Relaxed structures from a DFT study of an O vacancy in amorphous In-Ga oxide (In:Ga = 1:5)

They can include metastable forms and reference structures, such as a clean host or a free molecule. Learned potentials proposed many of the starting structures, and made any amorphous part.

A periodic cell (Ga60In12O107, charge +2), relaxed in r2SCAN:
179
Lattice="13.1346 0 0 0 13.1346 0 0 0 13.1346" pbc="T T T"
O 4.025 9.754 0.03
O 9.449 1.816 0.237
O 6.822 9.63 0.217
Ga 0.724 6.509 0.346
O 1.15 12.646 0.483
O 11.954 10.733 0.645
Ga 10.595 7.478 0.774
O 9.538 9.033 0.76
Ga 2.376 9.427 0.776
O 7.772 4.577 1.022
O 8.884 11.556 1.046
Ga 0.142 3.411 1.137
O 4.828 7.163 1.104
Ga 3.217 2.08 1.231
O 1.976 7.65 1.257
O 6.964 0.704 1.366
In 6.5 2.916 1.581
O 0.237 5.235 1.59
Ga 10.175 2.203 1.836
In 5.557 9.081 1.791
O 3.536 0.351 1.891
O 1.565 2.501 1.946
O 4.45 3.235 1.917
Ga 5.26 12.807 1.871
Ga 2.025 12.387 2.048
O 11.872 2.776 2.111
O 10.185 6.234 2.149
O 11.817 8.145 2.234
Ga 8.352 12.855 2.213
Ga 8.672 10.107 2.254
O 2.256 10.503 2.278
Ga 3.473 7.01 2.377
Ga 11.849 10.008 2.359
Ga 8.768 5.122 2.458
O 5.454 11.055 2.451
O 7.504 8.778 2.844
O 9.696 0.752 2.946
O 2.826 5.402 2.925
O 9.538 3.554 3.008
O 10.253 10.388 3.248
O 4.281 8.379 3.372
O 1.32 0.06 3.522
Ga 4.01 4.057 3.549
O 7.934 11.572 3.531
In 0.909 5.544 3.593
Ga 11.034 7.18 3.574
O 13.004 10.374 3.645
O 5.671 0.175 3.69
O 6.698 3.081 3.667
Ga 1.368 2.02 3.759
O 7.848 5.898 3.845
Ga 1.5 9.635 3.793
In 11.295 3.782 4.118
O 1.582 7.744 4.13
Ga 6.182 11.561 4.139
O 3.036 2.705 4.344
O 0.303 3.569 4.291
Ga 7.993 7.722 4.311
O 5.028 5.244 4.421
O 12.117 5.897 4.468
O 9.812 7.969 4.633
Ga 6.699 4.674 4.669
Ga 9.93 0.773 4.821
In 6.335 1.495 5.143
O 11.335 1.923 5.131
Ga 4.95 8.64 5.089
Ga 10.157 10.592 5.07
O 5.094 10.509 5.284
Ga 1.528 12.527 5.272
O 1.86 10.599 5.352
O 8.414 1.612 5.5
O 6.644 8.027 5.526
O 1.185 1.377 5.599
O 9.869 12.315 5.705
O 9.948 4.443 5.871
Ga 2.08 7.469 5.913
O 3.284 13.086 5.902
O 11.531 9.669 5.976
Ga 3.176 1.907 6.053
O 6.408 12.562 6.122
Ga 12.86 2.318 6.201
O 3.839 7.749 6.218
O 13.083 12.076 6.222
O 1.371 5.748 6.311
O 8.795 9.933 6.293
O 4.924 2.424 6.356
O 7.228 4.171 6.398
Ga 12.66 5.669 6.389
Ga 0.18 10.175 6.391
Ga 8.793 3.125 6.479
Ga 4.625 11.941 6.455
Ga 10.428 8.411 6.771
O 8.964 7.229 6.937
O 1.003 8.516 6.92
O 12.475 3.96 7.024
In 8.182 11.834 7.027
O 11.463 6.789 7.125
O 3.919 5.223 7.319
Ga 9.895 5.698 7.255
O 2.234 2.864 7.447
In 7.426 8.47 7.519
O 12.535 1.483 7.837
In 5.591 4.013 7.777
Ga 2.26 4.705 7.786
Ga 4.394 7.005 7.938
Ga 12.86 12.797 7.88
O 9.523 2.324 7.979
O 5.46 8.608 8.193
O 4.379 11.436 8.197
O 6.707 1.884 8.269
O 0.15 10.278 8.346
O 10.392 9.241 8.582
O 1.407 12.957 8.578
In 11.394 3.013 8.744
O 5.878 6.02 8.668
Ga 1.485 8.884 8.741
O 3.663 0.804 8.783
Ga 1.997 1.611 8.8
O 9.967 4.826 8.848
O 2.79 7.41 8.788
O 7.319 10.476 8.777
O 8.556 12.76 8.838
O 11.489 12.17 8.938
Ga 8.3 1.45 9.038
Ga 5.456 10.203 9.07
Ga 5.227 1.545 9.312
Ga 11.729 10.349 9.268
Ga 2.882 12.046 9.297
O 8.093 7.513 9.402
O 1.795 4.954 9.544
O 4.992 3.336 9.744
O 2.527 10.162 9.673
Ga 9.582 8.336 9.98
O 0.669 7.85 10.124
O 12.248 4.332 10.174
Ga 6.792 6.481 10.159
Ga 8.295 11.442 10.189
O 1.227 2.279 10.277
Ga 10.752 5.329 10.437
Ga 2.126 6.605 10.431
O 11.046 1.739 10.527
O 10.88 7.147 10.55
Ga 11.259 13.059 10.554
O 5.498 0.616 10.839
O 4.948 10.308 10.82
O 8.308 1.775 10.854
Ga 0.776 4.022 10.956
O 7.188 4.905 11.094
O 11.754 9.828 11.058
O 9.871 12.026 11.133
O 2.678 12.558 11.09
Ga 12.389 8.094 11.213
O 8.836 9.502 11.231
Ga 3.207 9.61 11.336
Ga 5.547 3.908 11.422
O 3.28 7.725 11.485
O 12.77 12.668 11.527
O 7.262 11.861 11.622
Ga 9.811 2.454 11.704
O 6.36 7.497 11.679
O 9.897 4.33 11.809
Ga 4.063 0.253 11.912
O 4.405 5.196 11.924
O 1.237 5.688 11.916
In 1.145 1.005 11.972
In 7.085 0.756 12.254
Ga 4.697 6.896 12.41
O 1.413 9.907 12.407
Ga 5.843 10.858 12.351
O 0.326 2.963 12.537
Ga 8.348 5.147 12.493
Ga 7.893 8.395 12.494
O 3.122 1.701 12.587
O 6.147 2.656 12.675
O 8.988 6.867 12.748
In 10.137 10.687 12.67
Ga 0.221 11.32 12.686
O 12.241 7.345 12.901
O 5.134 12.429 13.114

A periodic cell (Ga60In12O107, charge +2), relaxed in HSE06:
179
Lattice="13.1346 0 0 0 13.1346 0 0 0 13.1346" pbc="T T T"
O 3.997 9.749 0.025
O 9.47 1.82 0.235
O 6.805 9.625 0.201
Ga 0.723 6.505 0.331
O 1.142 12.653 0.498
O 11.927 10.75 0.653
Ga 10.591 7.483 0.778
O 9.54 9.036 0.767
Ga 2.356 9.427 0.777
O 7.787 4.566 1.019
O 8.88 11.549 1.047
Ga 0.15 3.398 1.135
O 4.826 7.179 1.093
Ga 3.216 2.067 1.244
O 1.971 7.644 1.251
O 6.955 0.703 1.353
In 6.492 2.925 1.575
O 0.247 5.226 1.569
Ga 10.187 2.193 1.835
In 5.551 9.088 1.781
O 3.535 0.337 1.89
O 4.448 3.222 1.929
Ga 5.257 12.797 1.863
O 1.572 2.501 1.954
O 11.884 2.754 2.101
O 10.183 6.235 2.145
Ga 2.017 12.387 2.06
O 11.796 8.153 2.24
Ga 8.34 12.852 2.2
Ga 8.666 10.107 2.258
O 2.233 10.5 2.279
Ga 3.479 7.016 2.362
Ga 11.819 10.014 2.362
O 5.439 11.049 2.449
Ga 8.777 5.113 2.453
O 7.492 8.78 2.826
O 9.676 0.752 2.94
O 2.823 5.423 2.935
O 9.574 3.562 2.996
O 10.232 10.384 3.269
O 4.296 8.369 3.366
O 1.328 0.071 3.532
Ga 3.99 4.061 3.545
O 7.911 11.573 3.512
O 6.724 3.07 3.649
In 0.897 5.564 3.555
Ga 11.018 7.179 3.574
O 12.983 10.377 3.635
O 5.671 0.171 3.683
Ga 1.361 2.037 3.768
O 7.84 5.888 3.827
Ga 1.473 9.639 3.794
In 11.312 3.77 4.111
O 1.564 7.752 4.143
Ga 6.167 11.558 4.131
O 0.303 3.601 4.252
Ga 7.981 7.714 4.28
O 3.028 2.711 4.352
O 5.034 5.218 4.41
O 12.118 5.899 4.454
O 9.79 7.964 4.62
Ga 6.7 4.657 4.654
Ga 9.914 0.766 4.811
In 6.337 1.491 5.123
O 11.327 1.912 5.112
Ga 4.953 8.64 5.087
Ga 10.136 10.572 5.092
O 5.087 10.513 5.281
O 1.835 10.61 5.342
Ga 1.521 12.537 5.277
O 8.408 1.613 5.501
O 6.655 8.039 5.512
O 1.167 1.395 5.597
O 9.845 12.309 5.692
O 9.947 4.439 5.866
Ga 2.078 7.469 5.92
O 3.273 13.092 5.915
O 11.527 9.666 5.99
Ga 3.187 1.912 6.054
O 6.398 12.563 6.122
Ga 12.824 2.273 6.216
O 3.842 7.744 6.211
O 13.093 12.083 6.249
O 4.94 2.416 6.341
O 1.375 5.751 6.337
O 8.77 9.959 6.321
O 7.222 4.168 6.388
Ga 12.673 5.632 6.365
Ga 0.183 10.184 6.403
Ga 8.787 3.127 6.473
Ga 4.62 11.944 6.457
Ga 10.484 8.393 6.82
O 1.026 8.537 6.928
O 12.465 3.931 7.001
O 9.008 7.247 6.965
In 8.168 11.855 7.024
O 11.493 6.763 7.11
Ga 9.914 5.695 7.241
O 3.93 5.221 7.327
O 2.26 2.856 7.46
In 7.453 8.49 7.494
O 12.503 1.465 7.849
In 5.596 4.015 7.771
Ga 2.274 4.701 7.787
Ga 4.405 7.01 7.932
Ga 12.876 12.791 7.909
O 9.513 2.345 7.981
O 5.49 8.613 8.168
O 4.372 11.421 8.194
O 6.707 1.894 8.286
O 0.153 10.275 8.354
O 10.421 9.226 8.601
O 1.425 12.968 8.585
In 11.386 3.008 8.745
O 5.875 6.018 8.671
Ga 1.495 8.886 8.749
O 3.686 0.798 8.797
Ga 2.033 1.61 8.818
O 9.993 4.831 8.835
O 2.805 7.418 8.792
O 7.319 10.502 8.792
O 8.561 12.778 8.824
Ga 8.301 1.462 9.039
O 11.514 12.164 8.969
Ga 5.465 10.197 9.064
Ga 5.236 1.557 9.329
Ga 11.743 10.347 9.29
Ga 2.889 12.04 9.305
O 8.089 7.537 9.393
O 1.797 4.956 9.539
O 5.008 3.348 9.742
O 2.528 10.162 9.691
Ga 9.583 8.333 9.989
Ga 6.801 6.49 10.145
O 0.67 7.851 10.124
O 12.249 4.309 10.173
Ga 8.291 11.475 10.178
O 1.254 2.275 10.288
Ga 10.761 5.32 10.43
Ga 2.122 6.607 10.422
O 11.029 1.733 10.524
O 10.879 7.136 10.553
Ga 11.258 13.058 10.573
O 4.957 10.3 10.815
O 5.491 0.639 10.862
O 8.309 1.77 10.857
Ga 0.782 4.016 10.952
O 7.192 4.923 11.094
O 11.751 9.812 11.065
O 9.876 12.004 11.126
O 2.68 12.566 11.089
Ga 12.386 8.086 11.213
O 8.84 9.485 11.245
Ga 3.214 9.602 11.344
Ga 5.558 3.921 11.42
O 3.281 7.718 11.479
O 7.265 11.886 11.615
O 12.765 12.683 11.553
Ga 9.809 2.457 11.705
O 6.358 7.492 11.668
O 9.889 4.331 11.793
Ga 4.059 0.248 11.922
O 1.232 5.688 11.903
In 1.149 1.005 11.979
O 4.418 5.188 11.957
In 7.077 0.775 12.253
Ga 5.859 10.868 12.331
Ga 4.699 6.895 12.403
O 1.39 9.918 12.423
O 0.34 2.957 12.536
Ga 8.35 5.151 12.493
Ga 7.882 8.389 12.488
O 3.117 1.684 12.606
O 6.163 2.674 12.676
In 10.121 10.681 12.673
Ga 0.207 11.331 12.712
O 8.977 6.87 12.76
O 12.24 7.345 12.904
O 5.128 12.414 13.11

A periodic cell (Ga60In12O107, charge +2), relaxed in r2SCAN:
179
Lattice="13.1346 0 0 0 13.1346 0 0 0 13.1346" pbc="T T T"
O 9.317 1.766 0.128
O 6.631 9.606 0.106
O 3.657 9.806 0.077
Ga 0.54 6.467 0.443
Ga 10.312 7.394 0.443
O 1.061 12.666 0.444
O 11.641 11.097 0.744
Ga 1.996 9.42 0.767
O 7.735 4.599 0.956
O 9.843 9.112 0.987
Ga 0.028 3.25 1.095
O 8.6 11.461 1.062
Ga 3.163 2.153 1.204
O 4.743 7.244 1.208
O 1.787 7.635 1.341
O 6.862 0.709 1.368
O 0.028 5.079 1.503
In 6.422 2.977 1.623
In 5.342 9.196 1.713
O 3.463 0.391 1.825
Ga 10.079 2.076 1.765
O 1.522 2.512 1.947
Ga 5.163 12.811 1.866
O 11.81 2.458 1.976
O 4.376 3.272 1.967
O 10.069 6.39 1.952
Ga 11.374 9.824 2.047
Ga 1.939 12.466 2.013
Ga 8.173 12.815 2.236
Ga 3.299 7.015 2.34
O 1.965 10.574 2.272
Ga 8.805 5.122 2.353
Ga 8.547 10.103 2.38
O 5.181 11.051 2.532
O 12.152 8.364 2.705
O 7.28 8.786 2.747
O 9.506 3.515 2.84
O 9.534 0.687 2.925
O 2.627 5.456 2.913
O 10.189 10.542 3.287
O 1.271 0.088 3.529
Ga 3.854 4.165 3.54
In 0.589 5.335 3.49
Ga 10.946 7.236 3.471
O 3.858 8.514 3.481
O 7.775 11.523 3.542
O 5.589 0.144 3.659
O 6.682 3.045 3.678
O 7.841 5.829 3.739
Ga 1.273 2.022 3.765
Ga 2.487 9.85 3.923
O 11.696 5.714 4.1
Ga 7.851 7.65 4.138
O 0.092 3.412 4.215
In 11.121 3.693 4.159
Ga 6.055 11.524 4.199
O 5.005 5.335 4.265
O 9.6 8.164 4.338
O 2.887 2.839 4.382
Ga 6.638 4.668 4.613
Ga 9.799 0.586 4.808
O 1.213 8.935 4.819
In 6.21 1.453 5.138
O 11.171 1.768 5.102
Ga 9.948 10.276 5.117
O 2.867 11.194 5.095
Ga 4.92 8.476 5.201
O 0.943 6.168 5.275
Ga 1.71 12.694 5.312
O 5.285 10.284 5.379
O 8.301 1.468 5.538
O 6.577 7.722 5.466
O 1.118 1.384 5.626
O 9.752 12.119 5.673
O 9.871 4.336 5.815
O 11.486 9.524 5.995
O 3.338 0.249 6.082
Ga 3.174 2.12 6.092
Ga 0.223 9.873 6.127
O 6.205 12.523 6.069
Ga 12.668 2.076 6.194
Ga 1.869 7.415 6.221
O 0.279 11.748 6.173
O 4.933 2.632 6.256
O 7.226 4.2 6.328
O 3.685 7.709 6.293
O 8.53 9.891 6.32
Ga 4.352 11.8 6.323
Ga 8.712 3.048 6.407
Ga 13.042 5.483 6.68
O 9.186 7.196 6.92
O 12.415 3.775 6.956
In 8.014 11.837 6.956
O 11.624 6.577 7.087
Ga 10.749 8.215 7.061
Ga 10.028 5.564 7.173
O 0.985 8.625 7.275
O 3.951 5.226 7.444
In 7.509 8.308 7.412
O 2.274 2.896 7.563
O 1.311 5.989 7.702
O 12.473 1.211 7.815
In 5.657 4.042 7.765
O 9.52 2.397 7.936
Ga 12.967 12.444 7.899
Ga 4.371 7.03 8.003
O 5.55 8.615 8.074
O 4.261 11.332 8.141
Ga 2.429 4.645 8.219
O 6.639 2.019 8.264
O 6.012 6.072 8.518
O 1.486 12.884 8.543
O 0.168 10.469 8.644
In 11.467 2.943 8.732
O 10.486 9.13 8.69
O 8.461 12.918 8.699
Ga 1.989 1.533 8.78
O 7.308 10.615 8.817
O 3.689 0.793 8.935
O 10.066 4.842 8.853
O 11.374 12.132 8.854
Ga 8.268 1.588 8.974
Ga 1.48 9.034 9.002
Ga 5.49 10.205 8.965
O 2.979 7.589 9.11
Ga 5.221 1.615 9.388
Ga 11.681 10.375 9.402
Ga 2.938 12.052 9.377
O 8.132 7.558 9.453
O 4.959 3.409 9.792
O 2.207 4.826 10.03
O 2.569 10.212 9.964
O 12.358 4.335 10.117
Ga 6.829 6.432 10.063
Ga 9.651 8.299 10.137
Ga 8.245 11.684 10.061
O 1.132 2.226 10.199
O 0.66 7.942 10.303
Ga 10.898 5.388 10.401
Ga 11.239 13.094 10.431
O 11.034 1.772 10.501
Ga 2.07 6.634 10.561
O 8.288 1.914 10.779
O 10.921 7.162 10.821
O 5.129 10.225 10.802
O 5.578 0.661 10.9
Ga 0.819 3.992 11.036
O 9.835 12.069 11.023
O 7.127 4.889 11.055
O 2.705 12.622 11.148
O 11.521 9.874 11.184
O 8.753 9.449 11.331
Ga 3.491 9.45 11.366
O 12.714 12.682 11.446
Ga 5.494 3.892 11.483
O 6.118 7.409 11.53
Ga 9.806 2.522 11.65
Ga 12.591 8.424 11.579
O 3.218 7.638 11.726
O 7.397 12.001 11.652
O 9.922 4.395 11.798
Ga 4.103 0.326 11.943
In 1.17 0.958 11.888
O 1.034 5.761 11.99
Ga 7.531 8.373 12.228
Ga 5.981 11.028 12.248
In 7.211 0.903 12.301
O 4.415 5.009 12.363
Ga 8.306 5.118 12.428
O 0.347 2.883 12.502
Ga 4.628 6.749 12.533
O 3.132 1.773 12.561
O 0.712 9.736 12.627
In 9.88 10.781 12.648
O 6.148 2.674 12.724
O 8.713 6.95 12.66
Ga 13.075 11.433 12.766
O 12.13 7.48 13.124
O 5.073 12.368 13.122

A periodic cell (Ga60In12O107, charge +2), relaxed in HSE06:
179
Lattice="13.1346 0 0 0 13.1346 0 0 0 13.1346" pbc="T T T"
O 6.628 9.605 0.1
O 3.635 9.789 0.07
O 9.257 1.776 0.152
Ga 0.534 6.44 0.427
O 1.093 12.66 0.431
Ga 10.324 7.404 0.466
O 11.63 11.11 0.745
Ga 1.981 9.419 0.772
O 7.79 4.57 0.985
O 9.85 9.123 0.99
Ga 0.047 3.214 1.077
O 8.616 11.461 1.062
Ga 3.175 2.134 1.207
O 4.727 7.264 1.207
O 1.775 7.627 1.323
O 6.835 0.689 1.364
O 0.006 5.053 1.484
O 11.901 2.108 1.616
In 6.427 2.984 1.619
In 5.345 9.2 1.702
O 3.466 0.373 1.83
Ga 10.149 2.04 1.754
O 1.554 2.523 1.949
Ga 5.16 12.794 1.861
O 4.389 3.24 1.992
O 10.079 6.418 1.981
Ga 1.936 12.465 2.013
Ga 11.357 9.853 2.057
Ga 8.169 12.82 2.22
Ga 3.282 7.028 2.332
O 1.962 10.571 2.275
Ga 8.868 5.096 2.368
Ga 8.538 10.11 2.382
O 5.182 11.04 2.529
O 12.136 8.4 2.716
O 7.282 8.781 2.729
O 9.739 3.553 2.794
O 9.495 0.714 2.938
O 2.61 5.47 2.902
O 10.167 10.54 3.304
O 1.266 0.089 3.523
Ga 3.818 4.167 3.524
In 0.565 5.334 3.464
Ga 10.944 7.272 3.493
O 3.842 8.515 3.484
O 7.756 11.528 3.52
O 5.576 0.136 3.661
Ga 1.239 2.025 3.747
O 6.763 3.036 3.655
O 7.865 5.804 3.735
Ga 2.482 9.856 3.926
O 0.005 3.403 4.042
O 11.703 5.764 4.149
Ga 7.845 7.634 4.112
O 5.011 5.3 4.23
Ga 6.047 11.522 4.195
In 11.096 3.773 4.348
O 2.834 2.873 4.396
O 9.58 8.168 4.356
Ga 6.639 4.651 4.593
Ga 9.762 0.604 4.811
O 1.211 8.942 4.824
In 6.211 1.45 5.109
O 11.134 1.78 5.126
Ga 9.931 10.292 5.134
O 2.847 11.204 5.097
Ga 4.912 8.481 5.2
O 0.96 6.143 5.256
Ga 1.687 12.704 5.304
O 6.578 7.74 5.444
O 5.257 10.291 5.365
O 1.062 1.396 5.596
O 8.279 1.49 5.559
O 9.71 12.135 5.67
O 9.792 4.374 5.878
O 11.475 9.533 6.002
O 3.305 0.261 6.073
Ga 3.181 2.131 6.075
Ga 0.218 9.875 6.125
O 6.194 12.52 6.063
Ga 12.623 2.014 6.227
O 4.943 2.617 6.231
Ga 1.86 7.411 6.21
O 0.273 11.749 6.184
O 7.181 4.206 6.33
O 3.68 7.701 6.287
O 8.52 9.914 6.343
Ga 4.333 11.813 6.316
Ga 8.654 3.058 6.457
Ga 13.03 5.483 6.651
O 12.372 3.767 6.883
O 9.193 7.22 6.952
In 7.991 11.852 6.964
O 11.62 6.577 7.091
Ga 10.761 8.224 7.076
Ga 10.017 5.593 7.227
O 0.98 8.623 7.268
O 3.949 5.223 7.433
In 7.51 8.322 7.393
O 2.284 2.888 7.553
O 1.295 5.969 7.677
In 5.635 4.041 7.768
O 12.451 1.206 7.854
Ga 12.982 12.421 7.927
O 9.506 2.418 7.958
Ga 4.367 7.029 8
O 5.562 8.617 8.064
O 4.261 11.329 8.13
Ga 2.424 4.645 8.199
O 6.641 2.043 8.286
O 1.507 12.886 8.523
O 5.973 6.062 8.56
O 0.167 10.466 8.646
In 11.457 2.947 8.742
O 10.501 9.123 8.707
O 8.458 12.932 8.693
Ga 2.026 1.526 8.779
O 7.297 10.649 8.827
O 3.718 0.788 8.926
O 10.083 4.839 8.879
O 11.393 12.128 8.881
Ga 8.266 1.595 8.994
Ga 1.482 9.028 8.996
Ga 5.492 10.206 8.958
O 2.96 7.584 9.085
Ga 5.231 1.622 9.412
O 8.123 7.567 9.447
Ga 11.685 10.371 9.417
Ga 2.944 12.045 9.368
O 4.971 3.413 9.805
O 2.212 4.84 10.007
O 2.579 10.205 9.951
O 12.366 4.314 10.117
Ga 6.833 6.44 10.075
Ga 9.65 8.283 10.141
Ga 8.243 11.714 10.061
O 1.161 2.216 10.185
O 0.669 7.963 10.318
Ga 10.912 5.371 10.432
Ga 11.243 13.097 10.45
O 11.015 1.771 10.511
Ga 2.072 6.644 10.552
O 8.291 1.905 10.793
O 10.91 7.144 10.822
O 5.13 10.228 10.794
O 5.583 0.674 10.923
Ga 0.85 3.991 11.014
O 9.838 12.057 11.022
O 7.142 4.907 11.079
O 2.71 12.631 11.124
O 11.526 9.874 11.192
O 8.77 9.424 11.352
Ga 3.496 9.454 11.363
Ga 5.511 3.904 11.491
O 12.721 12.701 11.458
O 6.139 7.408 11.551
Ga 12.618 8.454 11.607
Ga 9.801 2.505 11.683
O 3.252 7.635 11.688
O 7.398 12.019 11.652
O 9.927 4.379 11.812
Ga 4.106 0.301 11.946
In 1.185 0.971 11.888
O 1.045 5.773 11.97
Ga 5.995 11.025 12.235
In 7.214 0.918 12.316
Ga 7.55 8.364 12.255
O 4.445 5.016 12.385
O 0.477 2.915 12.49
Ga 8.323 5.113 12.452
Ga 4.637 6.756 12.534
O 3.157 1.744 12.573
O 0.693 9.754 12.646
In 9.882 10.778 12.646
O 6.17 2.693 12.732
O 8.726 6.942 12.695
Ga 13.069 11.46 12.784
O 12.134 7.471 13.119
O 5.06 12.334 13.118

A periodic cell (Ga60In12O107, charge +2), relaxed in r2SCAN:
179
Lattice="13.1346 0 0 0 13.1346 0 0 0 13.1346" pbc="T T T"
O 9.325 1.77 0.111
O 6.638 9.61 0.089
O 3.665 9.81 0.06
Ga 0.548 6.471 0.426
Ga 10.319 7.398 0.426
O 1.069 12.67 0.427
Ga 2.003 9.424 0.75
O 11.649 11.101 0.727
O 7.743 4.602 0.939
O 9.851 9.116 0.969
O 8.608 11.465 1.044
Ga 0.036 3.254 1.078
Ga 3.17 2.157 1.186
O 4.751 7.248 1.19
O 1.795 7.639 1.324
O 6.87 0.713 1.351
O 0.036 5.083 1.486
In 6.43 2.981 1.606
Ga 10.086 2.08 1.748
In 5.35 9.2 1.695
O 3.47 0.395 1.807
Ga 5.17 12.815 1.849
O 1.529 2.516 1.93
O 4.383 3.276 1.949
O 10.076 6.394 1.935
O 11.818 2.462 1.958
Ga 11.381 9.828 2.03
Ga 1.947 12.47 1.995
Ga 8.181 12.819 2.219
Ga 8.813 5.126 2.335
Ga 3.306 7.019 2.323
O 1.973 10.578 2.255
Ga 8.555 10.107 2.363
O 5.189 11.055 2.515
O 12.16 8.368 2.688
O 7.288 8.79 2.73
O 9.513 3.519 2.823
O 9.542 0.691 2.908
O 2.635 5.46 2.895
O 10.196 10.546 3.269
O 1.278 0.092 3.512
Ga 3.861 4.169 3.523
In 0.597 5.339 3.473
Ga 10.954 7.24 3.454
O 3.866 8.518 3.464
O 7.783 11.527 3.525
O 5.597 0.148 3.642
Ga 1.281 2.026 3.747
O 6.689 3.049 3.661
O 7.849 5.833 3.722
Ga 2.494 9.854 3.905
In 11.129 3.697 4.141
O 11.704 5.718 4.082
Ga 7.859 7.654 4.121
O 0.1 3.416 4.198
O 5.013 5.339 4.248
Ga 6.063 11.528 4.182
O 9.608 8.168 4.32
O 2.895 2.843 4.365
Ga 6.646 4.672 4.596
Ga 9.806 0.59 4.791
O 1.221 8.939 4.802
In 6.217 1.457 5.121
O 11.179 1.772 5.084
Ga 9.956 10.28 5.099
O 2.875 11.198 5.077
Ga 4.927 8.479 5.183
O 0.95 6.172 5.258
Ga 1.717 12.698 5.294
O 6.585 7.726 5.449
O 5.293 10.287 5.362
O 8.309 1.472 5.52
O 1.125 1.388 5.609
O 9.759 12.122 5.655
O 9.879 4.34 5.798
O 11.493 9.527 5.978
O 3.346 0.253 6.065
Ga 3.182 2.124 6.074
Ga 0.231 9.877 6.11
O 6.213 12.527 6.051
Ga 12.676 2.08 6.177
O 4.941 2.636 6.239
Ga 1.877 7.419 6.204
O 0.287 11.752 6.156
O 7.233 4.204 6.311
O 3.692 7.713 6.276
O 8.538 9.895 6.303
Ga 4.359 11.804 6.306
Ga 8.72 3.052 6.39
Ga 13.05 5.487 6.662
O 12.423 3.779 6.939
O 9.194 7.2 6.903
In 8.021 11.841 6.938
Ga 10.757 8.219 7.043
O 11.631 6.581 7.07
Ga 10.036 5.568 7.155
O 0.993 8.629 7.257
O 3.959 5.231 7.426
In 7.516 8.312 7.394
O 2.281 2.9 7.546
In 5.665 4.046 7.747
O 1.319 5.993 7.684
O 12.481 1.215 7.798
O 9.528 2.401 7.919
Ga 12.974 12.448 7.882
Ga 4.379 7.034 7.986
O 5.558 8.619 8.057
O 4.269 11.336 8.124
O 6.647 2.023 8.247
Ga 2.437 4.649 8.201
O 6.02 6.076 8.5
O 1.494 12.888 8.526
O 0.176 10.473 8.626
In 11.475 2.947 8.715
O 10.493 9.135 8.673
O 8.469 12.922 8.682
Ga 1.997 1.537 8.762
O 10.073 4.846 8.836
O 7.316 10.619 8.799
O 11.382 12.136 8.837
O 3.697 0.797 8.917
Ga 5.498 10.209 8.948
Ga 8.276 1.592 8.957
Ga 1.488 9.038 8.985
O 2.987 7.593 9.093
Ga 5.229 1.619 9.371
O 8.139 7.562 9.436
Ga 11.688 10.379 9.384
Ga 2.946 12.056 9.36
O 4.966 3.413 9.774
O 2.576 10.216 9.946
O 2.215 4.83 10.013
Ga 6.837 6.436 10.046
Ga 8.253 11.688 10.043
O 12.366 4.339 10.1
Ga 9.659 8.303 10.12
O 1.139 2.23 10.181
O 0.668 7.946 10.285
Ga 10.905 5.391 10.384
Ga 11.247 13.098 10.414
O 11.042 1.776 10.483
Ga 2.077 6.638 10.543
O 8.295 1.918 10.762
O 10.929 7.166 10.803
O 5.137 10.229 10.784
O 5.585 0.665 10.882
Ga 0.827 3.996 11.019
O 7.135 4.894 11.038
O 9.843 12.073 11.006
O 2.713 12.626 11.13
O 11.528 9.877 11.167
Ga 3.499 9.454 11.349
O 8.761 9.453 11.313
O 12.722 12.686 11.428
Ga 5.502 3.896 11.466
O 6.125 7.413 11.512
Ga 9.814 2.526 11.633
Ga 12.599 8.428 11.561
O 7.405 12.005 11.634
O 3.225 7.642 11.709
O 9.929 4.399 11.781
Ga 4.11 0.33 11.925
In 1.178 0.962 11.871
O 1.042 5.765 11.973
Ga 7.539 8.378 12.211
Ga 5.989 11.032 12.231
In 7.218 0.907 12.284
O 4.423 5.013 12.345
Ga 8.313 5.122 12.411
O 3.14 1.777 12.544
O 0.354 2.887 12.485
Ga 4.635 6.753 12.516
O 8.721 6.954 12.643
O 0.72 9.74 12.609
In 9.887 10.785 12.63
O 6.156 2.678 12.706
Ga 13.083 11.437 12.749
O 12.138 7.484 13.107
O 5.081 12.372 13.104
